Relaxed surfaces of Sc5Ti3N8 (R-3m)

Miller indices refer to the conventional cell with roughly a = 6.2 Å, c = 15.3 Å. A slab's termination, or an adsorbate's site, needn't be the most stable one. Unless it was free, the lattice is the bulk crystal's, which may come from another functional.

A (01-12) slab (16 N, 10 Sc and 6 Ti atoms), relaxed in RPBE with the first 16 atoms held:
32
Lattice="6.2562 0 0 0 6.2723 0 0 0 21.6289" pbc="T T F"
N 0 0.105 6.226
N 3.128 0.101 6.247
N 0 3.075 6.22
N 3.128 3.072 6.225
Sc 1.568 4.735 6.289
Sc 4.688 4.735 6.289
Ti 1.574 1.584 6.412
Ti 4.682 1.584 6.412
N 1.596 1.568 8.409
N 4.66 1.568 8.409
Sc 0 0.032 8.454
Ti 3.128 0.032 8.454
Sc 0 3.168 8.454
Sc 3.128 3.168 8.454
N 1.596 4.769 8.5
N 4.66 4.769 8.5
Ti 1.598 4.772 10.637
Ti 4.659 4.772 10.637
Sc 1.579 1.593 10.657
Sc 4.677 1.593 10.657
N 0 3.226 10.72
N 3.128 3.246 10.692
N 0 6.26 10.691
N 3.128 6.267 10.674
Ti 0 3.211 12.671
Sc 3.128 0.037 12.827
N 1.519 4.713 12.842
N 4.737 4.713 12.842
Sc 0 0.056 12.858
N 1.518 1.669 12.894
N 4.738 1.669 12.894
Sc 3.128 3.186 12.862

A (01-12) slab (16 N, 10 Sc and 6 Ti atoms), relaxed in RPBE with the first 16 atoms held:
32
Lattice="6.2562 0 0 0 6.2723 0 0 0 21.6289" pbc="T T F"
N 1.518 1.663 6.236
N 4.738 1.663 6.236
Sc 3.128 0.03 6.335
Sc 0 0.054 6.272
Sc 3.128 3.178 6.272
N 1.519 4.709 6.291
N 4.737 4.709 6.291
Ti 0 3.204 6.447
N 0 3.232 8.421
Sc 1.564 1.608 8.46
Sc 4.692 1.608 8.46
N 3.128 3.24 8.46
Ti 1.564 4.744 8.46
Ti 4.692 4.744 8.46
N 0 6.248 8.46
N 3.128 6.256 8.5
Ti 3.128 6.239 10.633
Sc 0 0.01 10.659
N 1.587 1.571 10.749
N 4.669 1.571 10.749
Sc 0 3.207 10.656
Sc 3.128 3.187 10.659
N 1.595 4.761 10.685
N 4.661 4.761 10.685
Ti 1.574 1.581 12.712
Ti 4.682 1.581 12.712
N 0 0.101 12.908
N 3.128 0.101 12.888
N 0 3.07 12.913
N 3.128 3.068 12.908
Sc 1.569 4.731 12.868
Sc 4.687 4.731 12.868

A (01-12) slab with N added as an adsorbate (17 N, 10 Sc and 6 Ti atoms), relaxed in RPBE with the first 16 atoms held:
33
Lattice="6.2562 0 0 0 6.2723 0 0 0 21.6289" pbc="T T F"
N 0 0.105 6.226
N 3.128 0.101 6.247
N 0 3.075 6.22
N 3.128 3.072 6.225
Sc 1.568 4.735 6.289
Sc 4.688 4.735 6.289
Ti 1.574 1.584 6.412
Ti 4.682 1.584 6.412
N 1.596 1.568 8.409
N 4.66 1.568 8.409
Sc 0 0.032 8.454
Ti 3.128 0.032 8.454
Sc 0 3.168 8.454
Sc 3.128 3.168 8.454
N 1.596 4.769 8.5
N 4.66 4.769 8.5
Ti 4.662 4.757 10.649
Sc 1.568 1.59 10.672
Sc 4.686 1.603 10.664
N 3.135 3.23 10.693
N 6.241 3.216 10.725
Ti 1.557 4.737 10.713
N 3.135 6.263 10.684
N 6.237 6.259 10.693
N 1.538 4.726 12.623
Sc 3.163 0.071 12.847
Ti 6.232 3.182 12.785
N 4.705 4.708 12.822
Sc 0 0.034 12.944
N 1.521 1.628 12.883
N 4.739 1.666 12.93
Sc 3.107 3.181 12.946
N 1.3 4.5 13.955

A (01-12) slab with N added as an adsorbate (17 N, 10 Sc and 6 Ti atoms), relaxed in RPBE with the first 16 atoms held:
33
Lattice="6.2562 0 0 0 6.2723 0 0 0 21.6289" pbc="T T F"
N 0 0.105 6.226
N 3.128 0.101 6.247
N 0 3.075 6.22
N 3.128 3.072 6.225
Sc 1.568 4.735 6.289
Sc 4.688 4.735 6.289
Ti 1.574 1.584 6.412
Ti 4.682 1.584 6.412
N 1.596 1.568 8.409
N 4.66 1.568 8.409
Sc 0 0.032 8.454
Ti 3.128 0.032 8.454
Sc 0 3.168 8.454
Sc 3.128 3.168 8.454
N 1.596 4.769 8.5
N 4.66 4.769 8.5
Ti 4.659 4.763 10.648
Sc 1.572 1.588 10.672
Sc 4.668 1.583 10.664
N 3.13 3.231 10.694
N 6.228 3.202 10.729
Ti 1.578 4.756 10.722
N 3.131 6.259 10.679
N 6.235 6.256 10.694
N 1.531 4.726 12.619
Ti 6.189 3.138 12.71
N 4.744 4.701 12.823
Sc 3.128 0.038 12.916
N 1.496 1.685 12.884
N 4.737 1.673 12.928
Sc 0.02 0.044 12.954
Sc 3.114 3.209 12.953
N 1.654 4.857 13.978

A (01-12) slab with N added as an adsorbate (17 N, 10 Sc and 6 Ti atoms), relaxed in RPBE with the first 16 atoms held:
33
Lattice="6.2562 0 0 0 6.2723 0 0 0 21.6289" pbc="T T F"
N 0 0.105 6.226
N 3.128 0.101 6.247
N 0 3.075 6.22
N 3.128 3.072 6.225
Sc 1.568 4.735 6.289
Sc 4.688 4.735 6.289
Ti 1.574 1.584 6.412
Ti 4.682 1.584 6.412
N 1.596 1.568 8.409
N 4.66 1.568 8.409
Sc 0 0.032 8.454
Ti 3.128 0.032 8.454
Sc 0 3.168 8.454
Sc 3.128 3.168 8.454
N 1.596 4.769 8.5
N 4.66 4.769 8.5
Ti 4.683 4.749 10.64
Sc 1.559 1.614 10.669
Sc 4.686 1.614 10.683
N 6.243 3.244 10.72
N 3.136 3.255 10.692
Ti 1.566 4.753 10.679
N 6.245 6.244 10.694
N 3.13 6.254 10.675
N 1.555 1.617 12.726
Ti 0.005 3.184 12.821
N 1.53 4.756 12.787
Sc 3.176 6.26 12.804
Sc 6.251 0.061 12.947
N 4.694 1.644 12.875
N 4.749 4.692 12.885
Sc 3.103 3.17 12.965
N 1.227 2.056 14.019

A (01-12) slab with O added as an adsorbate (16 N, 1 O, 10 Sc and 6 Ti atoms), relaxed in r2SCAN with the first 16 atoms held:
33
Lattice="6.1926 0 0 0 6.209 0 0 0 21.562" pbc="T T F"
N 0 0.105 6.232
N 0 3.045 6.226
N 3.096 3.042 6.232
N 3.096 0.102 6.253
Sc 1.553 4.687 6.282
Sc 4.64 4.687 6.282
Ti 1.558 1.569 6.405
Ti 4.635 1.569 6.405
Sc 0 0.033 8.432
Ti 3.096 0.033 8.432
N 1.58 1.553 8.386
N 4.612 1.553 8.386
Sc 0 3.137 8.432
Sc 3.096 3.137 8.432
N 1.58 4.722 8.477
N 4.612 4.722 8.477
N 0 3.218 10.603
N 3.097 6.191 10.62
Sc 1.533 1.604 10.669
Sc 4.66 1.604 10.669
N 3.097 3.197 10.672
Ti 1.523 4.673 10.682
Ti 4.67 4.673 10.682
N 0 6.176 10.674
N 1.551 4.681 12.689
N 4.643 4.681 12.689
Sc 3.097 0.043 12.786
N 1.536 1.587 12.827
N 4.658 1.587 12.827
Sc 0 0.017 12.881
Sc 3.097 3.134 12.872
Ti 0.001 3.116 13.149
O 0.001 3.322 14.781

A (01-12) slab with O added as an adsorbate (16 N, 1 O, 10 Sc and 6 Ti atoms), relaxed in r2SCAN with the first 16 atoms held:
33
Lattice="6.1926 0 0 0 6.209 0 0 0 21.562" pbc="T T F"
N 1.503 1.648 6.242
N 4.69 1.648 6.242
Sc 3.096 0.032 6.33
Sc 0 0.054 6.261
Sc 3.096 3.148 6.261
N 1.504 4.663 6.297
N 4.689 4.663 6.297
Ti 0 3.172 6.441
Sc 1.548 1.593 8.438
Sc 4.644 1.593 8.438
N 0 3.202 8.398
N 3.096 3.21 8.438
Ti 1.548 4.698 8.438
Ti 4.644 4.698 8.438
N 0 6.186 8.438
N 3.096 6.194 8.477
Ti 3.153 0.041 10.649
N 4.597 1.534 10.578
N 1.583 4.721 10.612
Sc 6.172 0.043 10.667
N 1.577 1.564 10.719
Sc 3.123 3.133 10.668
Sc 6.162 3.141 10.656
N 4.615 4.729 10.671
N 3.078 0.086 12.738
Ti 1.564 1.579 12.69
N 0.073 0.093 12.837
N 0.047 3.084 12.833
N 3.061 3.089 12.841
Sc 1.556 4.685 12.843
Sc 4.648 4.703 12.883
Ti 4.664 1.592 13.233
O 4.617 1.513 14.862

A (01-12) slab with O added as an adsorbate (16 N, 1 O, 10 Sc and 6 Ti atoms), relaxed in r2SCAN with the first 16 atoms held:
33
Lattice="6.1926 0 0 0 6.209 0 0 0 21.562" pbc="T T F"
N 1.503 1.648 6.242
N 4.69 1.648 6.242
Sc 3.096 0.032 6.33
Sc 0 0.054 6.261
Sc 3.096 3.148 6.261
N 1.504 4.663 6.297
N 4.689 4.663 6.297
Ti 0 3.172 6.441
Sc 1.548 1.593 8.438
Sc 4.644 1.593 8.438
N 0 3.202 8.398
N 3.096 3.21 8.438
Ti 1.548 4.698 8.438
Ti 4.644 4.698 8.438
N 0 6.186 8.438
N 3.096 6.194 8.477
Sc 3.096 3.174 10.644
N 1.598 4.725 10.6
N 4.595 4.725 10.599
Ti 3.097 6.151 10.632
N 1.547 1.561 10.685
N 4.645 1.561 10.685
Sc 0 3.205 10.671
Sc 0 6.188 10.685
N 3.098 0.176 12.616
Ti 1.554 1.57 12.642
Ti 4.633 1.569 12.641
N 3.098 2.896 12.731
N 0.002 0.121 12.885
N 0.003 3.019 12.877
Sc 1.672 4.676 13.23
Sc 4.524 4.676 13.231
O 3.098 4.714 14.533

A (01-12) slab (16 N, 10 Sc and 6 Ti atoms), relaxed in r2SCAN with the first 16 atoms held:
32
Lattice="6.1926 0 0 0 6.209 0 0 0 21.562" pbc="T T F"
N 0 0.105 6.232
N 0 3.045 6.226
N 3.096 3.042 6.232
N 3.096 0.102 6.253
Sc 1.553 4.687 6.282
Sc 4.64 4.687 6.282
Ti 1.558 1.569 6.405
Ti 4.635 1.569 6.405
Sc 0 0.033 8.432
Ti 3.096 0.033 8.432
N 1.58 1.553 8.386
N 4.612 1.553 8.386
Sc 0 3.137 8.432
Sc 3.096 3.137 8.432
N 1.58 4.722 8.477
N 4.612 4.722 8.477
Sc 1.563 1.58 10.612
Sc 4.63 1.58 10.612
N 3.097 3.216 10.649
Ti 1.578 4.724 10.597
Ti 4.615 4.724 10.597
N 0 6.197 10.648
N 3.097 6.205 10.631
N 0 3.194 10.674
Ti 0.001 3.179 12.611
Sc 3.097 0.04 12.764
Sc 0 0.057 12.803
N 1.502 1.657 12.823
N 4.691 1.657 12.823
Sc 3.097 3.158 12.807
N 1.504 4.669 12.77
N 4.69 4.669 12.77

A (01-12) slab (16 N, 10 Sc and 6 Ti atoms), relaxed in HSE06+D4 with the first 16 atoms held:
32
Lattice="6.1926 0 0 0 6.209 0 0 0 21.562" pbc="T T F"
N 0 0.105 6.232
N 0 3.045 6.226
N 3.096 3.042 6.232
N 3.096 0.102 6.253
Sc 1.553 4.687 6.282
Sc 4.64 4.687 6.282
Ti 1.558 1.569 6.405
Ti 4.635 1.569 6.405
Sc 0 0.033 8.432
Ti 3.096 0.033 8.432
N 1.58 1.553 8.386
N 4.612 1.553 8.386
Sc 0 3.137 8.432
Sc 3.096 3.137 8.432
N 1.58 4.722 8.477
N 4.612 4.722 8.477
N 3.096 0 10.597
Sc 1.569 1.575 10.573
Sc 4.624 1.575 10.573
N 0 3.197 10.643
N 3.096 3.227 10.609
Ti 1.594 4.738 10.552
Ti 4.598 4.738 10.552
N 0 6.198 10.609
Ti 0 3.19 12.542
Sc 3.096 0.038 12.7
Sc 0 0.062 12.736
Sc 3.096 3.159 12.741
N 1.497 4.666 12.704
N 4.695 4.666 12.704
N 1.498 1.664 12.759
N 4.694 1.664 12.759

A (01-12) slab with O added as an adsorbate (16 N, 1 O, 10 Sc and 6 Ti atoms), relaxed in HSE06+D4 with the first 16 atoms held:
33
Lattice="6.1926 0 0 0 6.209 0 0 0 21.562" pbc="T T F"
N 0 0.105 6.232
N 0 3.045 6.226
N 3.096 3.042 6.232
N 3.096 0.102 6.253
Sc 1.553 4.687 6.282
Sc 4.64 4.687 6.282
Ti 1.558 1.569 6.405
Ti 4.635 1.569 6.405
Sc 0 0.033 8.432
Ti 3.096 0.033 8.432
N 1.58 1.553 8.386
N 4.612 1.553 8.386
Sc 0 3.137 8.432
Sc 3.096 3.137 8.432
N 1.58 4.722 8.477
N 4.612 4.722 8.477
Sc 1.532 1.604 10.623
Sc 4.661 1.604 10.623
N 0 3.22 10.574
N 3.097 3.199 10.629
Ti 1.52 4.672 10.64
Ti 4.673 4.673 10.64
N 0 6.172 10.632
N 3.097 6.19 10.572
N 1.555 4.686 12.616
N 4.638 4.686 12.616
Sc 3.097 0.046 12.713
Sc 0 0.016 12.809
N 1.537 1.586 12.759
N 4.657 1.586 12.759
Sc 3.097 3.134 12.799
Ti 0.001 3.11 13.06
O 0.001 3.329 14.675

A (01-12) slab with H added as an adsorbate (1 H, 16 N, 10 Sc and 6 Ti atoms), relaxed in RPBE with the first 16 atoms held:
33
Lattice="6.2562 0 0 0 6.2723 0 0 0 21.6289" pbc="T T F"
N 1.518 1.663 6.236
N 4.738 1.663 6.236
Sc 3.128 0.03 6.335
Sc 0 0.054 6.272
Sc 3.128 3.178 6.272
N 1.519 4.709 6.291
N 4.737 4.709 6.291
Ti 0 3.204 6.447
N 0 3.232 8.421
Sc 1.564 1.608 8.46
Sc 4.692 1.608 8.46
N 3.128 3.24 8.46
Ti 1.564 4.744 8.46
Ti 4.692 4.744 8.46
N 0 6.248 8.46
N 3.128 6.256 8.5
Sc 0 3.2 10.635
Sc 3.128 3.194 10.648
Ti 3.128 6.256 10.619
Sc 0 0.015 10.653
N 1.584 1.579 10.732
N 4.673 1.579 10.732
N 1.585 4.754 10.679
N 4.671 4.754 10.679
Ti 1.659 1.532 12.688
Ti 4.597 1.532 12.688
Sc 1.592 4.782 12.838
Sc 4.663 4.782 12.838
N 0 0.099 12.922
N 3.128 0.092 12.901
N 3.128 3.046 12.917
N -0.001 3.099 13.07
H 0.001 2.995 14.1

A (01-12) slab with H added as an adsorbate (1 H, 16 N, 10 Sc and 6 Ti atoms), relaxed in RPBE with the first 16 atoms held:
33
Lattice="6.2562 0 0 0 6.2723 0 0 0 21.6289" pbc="T T F"
N 0 0.105 6.226
N 3.128 0.101 6.247
N 0 3.075 6.22
N 3.128 3.072 6.225
Sc 1.568 4.735 6.289
Sc 4.688 4.735 6.289
Ti 1.574 1.584 6.412
Ti 4.682 1.584 6.412
N 1.596 1.568 8.409
N 4.66 1.568 8.409
Sc 0 0.032 8.454
Ti 3.128 0.032 8.454
Sc 0 3.168 8.454
Sc 3.128 3.168 8.454
N 1.596 4.769 8.5
N 4.66 4.769 8.5
Sc 1.579 1.592 10.618
Sc 4.68 1.592 10.646
Ti 1.597 4.766 10.626
Ti 4.664 4.768 10.604
N 0.01 0 10.698
N 3.125 0.002 10.674
N 0.002 3.222 10.717
N 3.118 3.227 10.7
Ti 6.192 3.278 12.659
Sc 6.235 0.012 12.821
Sc 3.167 3.211 12.827
Sc 3.171 6.261 12.806
N 4.746 1.678 12.904
N 1.512 4.709 12.865
N 4.74 4.711 12.876
N 1.546 1.643 13.07
H 1.475 1.697 14.103

A (01-12) slab with H added as an adsorbate (1 H, 16 N, 10 Sc and 6 Ti atoms), relaxed in RPBE with the first 16 atoms held:
33
Lattice="6.2562 0 0 0 6.2723 0 0 0 21.6289" pbc="T T F"
N 0 0.105 6.226
N 3.128 0.101 6.247
N 0 3.075 6.22
N 3.128 3.072 6.225
Sc 1.568 4.735 6.289
Sc 4.688 4.735 6.289
Ti 1.574 1.584 6.412
Ti 4.682 1.584 6.412
N 1.596 1.568 8.409
N 4.66 1.568 8.409
Sc 0 0.032 8.454
Ti 3.128 0.032 8.454
Sc 0 3.168 8.454
Sc 3.128 3.168 8.454
N 1.596 4.769 8.5
N 4.66 4.769 8.5
N 0 0 10.682
Sc 1.6 1.588 10.687
Sc 4.657 1.588 10.687
N 0 3.207 10.699
N 3.128 3.249 10.696
Ti 1.616 4.758 10.682
Ti 4.64 4.758 10.682
N 3.128 6.244 10.712
Ti 0 3.214 12.639
N 1.448 4.693 12.71
N 4.808 4.693 12.71
Sc 0 0.068 12.853
N 1.531 1.664 12.918
N 4.725 1.664 12.918
Sc 3.128 6.263 13.005
Sc 3.128 3.236 13.058
H 3.128 4.852 14.542

A (01-12) slab with OH added as an adsorbate (1 H, 16 N, 1 O, 10 Sc and 6 Ti atoms), relaxed in RPBE with the first 16 atoms held:
34
Lattice="6.2562 0 0 0 6.2723 0 0 0 21.6289" pbc="T T F"
N 0 0.105 6.226
N 3.128 0.101 6.247
N 0 3.075 6.22
N 3.128 3.072 6.225
Sc 1.568 4.735 6.289
Sc 4.688 4.735 6.289
Ti 1.574 1.584 6.412
Ti 4.682 1.584 6.412
N 1.596 1.568 8.409
N 4.66 1.568 8.409
Sc 0 0.032 8.454
Ti 3.128 0.032 8.454
Sc 0 3.168 8.454
Sc 3.128 3.168 8.454
N 1.596 4.769 8.5
N 4.66 4.769 8.5
Sc 1.593 1.577 10.68
Sc 4.663 1.577 10.68
N 0 3.219 10.709
N 3.128 3.252 10.699
Ti 1.615 4.785 10.682
Ti 4.641 4.785 10.682
N 3.128 6.249 10.675
N 0 6.261 10.697
Ti 0 3.182 12.65
N 1.502 4.706 12.771
N 4.754 4.706 12.771
Sc 0 0.052 12.88
N 1.495 1.704 12.872
N 4.761 1.704 12.872
Sc 3.128 3.207 12.889
Sc 3.128 0.065 13.196
O 3.13 6.181 15.115
H 3.096 6.183 16.076

A (01-12) slab with OH added as an adsorbate (1 H, 16 N, 1 O, 10 Sc and 6 Ti atoms), relaxed in RPBE with the first 16 atoms held:
34
Lattice="6.2562 0 0 0 6.2723 0 0 0 21.6289" pbc="T T F"
N 0 0.105 6.226
N 3.128 0.101 6.247
N 0 3.075 6.22
N 3.128 3.072 6.225
Sc 1.568 4.735 6.289
Sc 4.688 4.735 6.289
Ti 1.574 1.584 6.412
Ti 4.682 1.584 6.412
N 1.596 1.568 8.409
N 4.66 1.568 8.409
Sc 0 0.032 8.454
Ti 3.128 0.032 8.454
Sc 0 3.168 8.454
Sc 3.128 3.168 8.454
N 1.596 4.769 8.5
N 4.66 4.769 8.5
N 0 0.003 10.678
Sc 1.605 1.588 10.692
Sc 4.652 1.589 10.69
N 0 3.205 10.697
N 3.127 3.25 10.697
Ti 1.618 4.759 10.679
Ti 4.634 4.76 10.674
N 3.127 6.246 10.713
Ti 6.254 3.217 12.634
N 1.432 4.692 12.705
N 4.811 4.692 12.691
Sc 6.253 0.067 12.843
N 1.539 1.663 12.933
N 4.72 1.668 12.921
Sc 3.135 3.245 13.09
Sc 3.132 6.265 13.051
O 3.208 4.847 14.742
H 2.425 4.85 15.317

A (01-12) slab with OH added as an adsorbate (1 H, 16 N, 1 O, 10 Sc and 6 Ti atoms), relaxed in RPBE with the first 16 atoms held:
34
Lattice="6.2562 0 0 0 6.2723 0 0 0 21.6289" pbc="T T F"
N 1.518 1.663 6.236
N 4.738 1.663 6.236
Sc 3.128 0.03 6.335
Sc 0 0.054 6.272
Sc 3.128 3.178 6.272
N 1.519 4.709 6.291
N 4.737 4.709 6.291
Ti 0 3.204 6.447
N 0 3.232 8.421
Sc 1.564 1.608 8.46
Sc 4.692 1.608 8.46
N 3.128 3.24 8.46
Ti 1.564 4.744 8.46
Ti 4.692 4.744 8.46
N 0 6.248 8.46
N 3.128 6.256 8.5
N 1.574 1.575 10.729
N 4.682 1.575 10.729
Sc 0 3.234 10.686
Sc 3.128 3.204 10.672
N 1.604 4.768 10.695
N 4.652 4.768 10.695
Ti 3.128 6.224 10.651
Sc 0 6.261 10.694
N 3.128 0.158 12.733
Ti 1.587 1.583 12.683
Ti 4.669 1.583 12.683
N 3.128 2.954 12.813
N 0 0.092 12.934
N 0 3.086 12.947
Sc 1.626 4.738 13.1
Sc 4.63 4.738 13.1
O 3.128 4.795 14.755
H 3.128 3.975 15.277

A (01-12) slab (16 N, 10 Sc and 6 Ti atoms), relaxed in RPBE with the first 16 atoms held:
32
Lattice="6.2562 0 0 0 6.2723 0 0 0 21.6289" pbc="T T F"
N 0 0.105 6.226
N 3.128 0.101 6.247
N 0 3.075 6.22
N 3.128 3.072 6.225
Sc 1.568 4.735 6.289
Sc 4.688 4.735 6.289
Ti 1.574 1.584 6.412
Ti 4.682 1.584 6.412
N 1.596 1.568 8.409
N 4.66 1.568 8.409
Sc 0 0.032 8.454
Ti 3.128 0.032 8.454
Sc 0 3.168 8.454
Sc 3.128 3.168 8.454
N 1.596 4.769 8.5
N 4.66 4.769 8.5
Ti 1.598 4.772 10.637
Ti 4.658 4.772 10.637
Sc 1.579 1.593 10.656
Sc 4.677 1.593 10.656
N 0 3.225 10.723
N 3.128 3.247 10.693
N 0 6.259 10.693
N 3.128 6.267 10.676
Ti 0 3.209 12.672
Sc 3.128 0.038 12.829
N 1.518 4.714 12.842
N 4.737 4.714 12.842
Sc 0 0.055 12.857
N 1.518 1.67 12.892
N 4.738 1.67 12.892
Sc 3.128 3.187 12.861

A (01-12) slab with O added as an adsorbate (16 N, 1 O, 10 Sc and 6 Ti atoms), relaxed in RPBE with the first 16 atoms held:
33
Lattice="6.2562 0 0 0 6.2723 0 0 0 21.6289" pbc="T T F"
N 1.518 1.663 6.236
N 4.738 1.663 6.236
Sc 3.128 0.03 6.335
Sc 0 0.054 6.272
Sc 3.128 3.178 6.272
N 1.519 4.709 6.291
N 4.737 4.709 6.291
Ti 0 3.204 6.447
N 0 3.232 8.421
Sc 1.564 1.608 8.46
Sc 4.692 1.608 8.46
N 3.128 3.24 8.46
Ti 1.564 4.744 8.46
Ti 4.692 4.744 8.46
N 0 6.248 8.46
N 3.128 6.256 8.5
N 1.613 1.546 10.618
Sc 0.02 0.044 10.712
Ti 3.067 0.045 10.685
Sc 0.03 3.171 10.703
Sc 3.101 3.165 10.711
N 1.593 4.776 10.716
N 4.66 4.765 10.657
N 4.661 1.578 10.764
N 3.15 0.091 12.818
Ti 4.659 1.583 12.75
N 6.177 0.092 12.912
N 3.165 3.122 12.914
N 6.213 3.126 12.909
Sc 4.687 4.728 12.905
Sc 1.562 4.754 12.94
Ti 1.531 1.618 13.331
O 1.575 1.551 14.977

A (01-12) slab with O added as an adsorbate (16 N, 1 O, 10 Sc and 6 Ti atoms), relaxed in RPBE with the first 16 atoms held:
33
Lattice="6.2562 0 0 0 6.2723 0 0 0 21.6289" pbc="T T F"
N 0 0.105 6.226
N 3.128 0.101 6.247
N 0 3.075 6.22
N 3.128 3.072 6.226
Sc 1.568 4.735 6.289
Sc 4.688 4.735 6.289
Ti 1.574 1.584 6.412
Ti 4.682 1.584 6.412
N 1.596 1.568 8.409
N 4.66 1.568 8.409
Sc 0 0.032 8.454
Ti 3.128 0.032 8.454
Sc 0 3.168 8.454
Sc 3.128 3.168 8.454
N 1.596 4.769 8.5
N 4.66 4.769 8.5
N 0 3.249 10.643
Sc 1.548 1.619 10.717
Sc 4.708 1.619 10.717
N 3.128 3.225 10.719
Ti 1.535 4.716 10.735
Ti 4.721 4.716 10.735
N 0 6.239 10.721
N 3.128 6.254 10.666
Sc 3.128 0.042 12.848
N 1.567 4.727 12.763
N 4.689 4.727 12.763
Sc 0 0.016 12.936
N 1.554 1.597 12.902
N 4.702 1.597 12.902
Sc 3.128 3.163 12.928
Ti 0 3.138 13.244
O 0 3.324 14.895

A (01-12) slab with O added as an adsorbate (16 N, 1 O, 10 Sc and 6 Ti atoms), relaxed in RPBE with the first 16 atoms held:
33
Lattice="6.2562 0 0 0 6.2723 0 0 0 21.6289" pbc="T T F"
N 1.518 1.663 6.236
N 4.738 1.663 6.236
Sc 3.128 0.03 6.335
Sc 0 0.054 6.272
Sc 3.128 3.178 6.272
N 1.519 4.709 6.291
N 4.737 4.709 6.291
Ti 0 3.204 6.447
N 0 3.232 8.421
Sc 1.564 1.608 8.46
Sc 4.692 1.608 8.46
N 3.128 3.24 8.46
Ti 1.564 4.744 8.46
Ti 4.692 4.744 8.46
N 0 6.248 8.46
N 3.128 6.256 8.5
N 1.619 4.773 10.638
N 4.647 4.77 10.642
N 1.546 1.582 10.736
N 4.682 1.572 10.725
Sc 0 3.236 10.712
Sc 3.126 3.206 10.689
Sc 0.006 6.249 10.728
Ti 3.136 6.206 10.667
N 3.16 0.17 12.69
Ti 1.506 1.601 12.711
Ti 4.62 1.561 12.693
N 3.152 2.925 12.801
N 0.036 0.124 12.962
N 0.053 3.057 12.96
Sc 1.737 4.73 13.317
Sc 4.611 4.711 13.316
O 3.179 4.754 14.636

A (01-12) slab (16 N, 10 Sc and 6 Ti atoms), relaxed in RPBE with the first 16 atoms held:
32
Lattice="6.2562 0 0 0 6.2723 0 0 0 21.6289" pbc="T T F"
N 1.518 1.663 6.236
N 4.738 1.663 6.236
Sc 3.128 0.03 6.335
Sc 0 0.054 6.272
Sc 3.128 3.178 6.272
N 1.519 4.709 6.291
N 4.737 4.709 6.291
Ti 0 3.204 6.447
N 0 3.232 8.421
Sc 1.564 1.608 8.46
Sc 4.692 1.608 8.46
N 3.128 3.24 8.46
Ti 1.564 4.744 8.46
Ti 4.692 4.744 8.46
N 0 6.248 8.46
N 3.128 6.256 8.5
Ti 3.128 6.238 10.634
Sc 0 0.01 10.659
N 1.588 1.571 10.75
N 4.669 1.571 10.75
Sc 0 3.208 10.656
Sc 3.128 3.187 10.66
N 1.596 4.761 10.686
N 4.661 4.762 10.686
Ti 1.574 1.579 12.713
Ti 4.682 1.582 12.713
N 0 0.1 12.908
N 3.128 0.1 12.886
N 0 3.067 12.911
N 3.128 3.067 12.909
Sc 1.57 4.73 12.869
Sc 4.688 4.732 12.869

A (01-12) slab (24 N, 15 Sc and 9 Ti atoms), relaxed in r2SCAN with the first 16 atoms held:
48
Lattice="6.1926 0 0 0 6.209 0 0 0 25.9466" pbc="T T F"
N 3.096 6.194 11.835
Sc 1.548 1.593 11.874
Sc 4.644 1.593 11.874
N 0 3.202 11.914
N 3.096 3.21 11.874
Ti 1.548 4.698 11.874
Ti 4.644 4.698 11.874
N 0 6.186 11.874
N 1.516 4.674 14.021
N 4.677 4.674 14.021
Sc 0 0.049 14.067
Sc 3.096 0.049 14.067
N 1.516 1.634 14.112
N 4.677 1.634 14.112
Ti 0 3.154 14.067
Sc 3.096 3.154 14.067
N 0 0.106 7.466
N 3.096 0.098 7.524
N 0 3.044 7.484
N 3.096 3.039 7.466
Sc 1.551 4.685 7.504
Sc 4.641 4.685 7.504
Ti 1.553 1.571 7.656
Ti 4.639 1.571 7.656
N 1.574 1.557 9.617
N 4.618 1.557 9.617
Sc 0 0.013 9.695
Sc 0 3.17 9.709
Sc 3.096 3.158 9.693
N 1.58 4.72 9.68
N 4.612 4.72 9.68
Ti 3.096 6.196 9.702
Ti 1.526 1.627 16.248
Ti 4.667 1.627 16.248
Sc 1.536 4.7 16.24
Sc 4.656 4.7 16.24
N 0 0.125 16.286
N 3.096 0.107 16.303
N 0 3.109 16.254
N 3.096 3.101 16.286
Ti 3.096 0.079 18.253
Sc 0 0.064 18.441
N 1.591 1.578 18.4
N 4.601 1.578 18.4
Sc 0 3.161 18.401
Sc 3.096 3.174 18.439
N 1.594 4.772 18.458
N 4.599 4.772 18.458
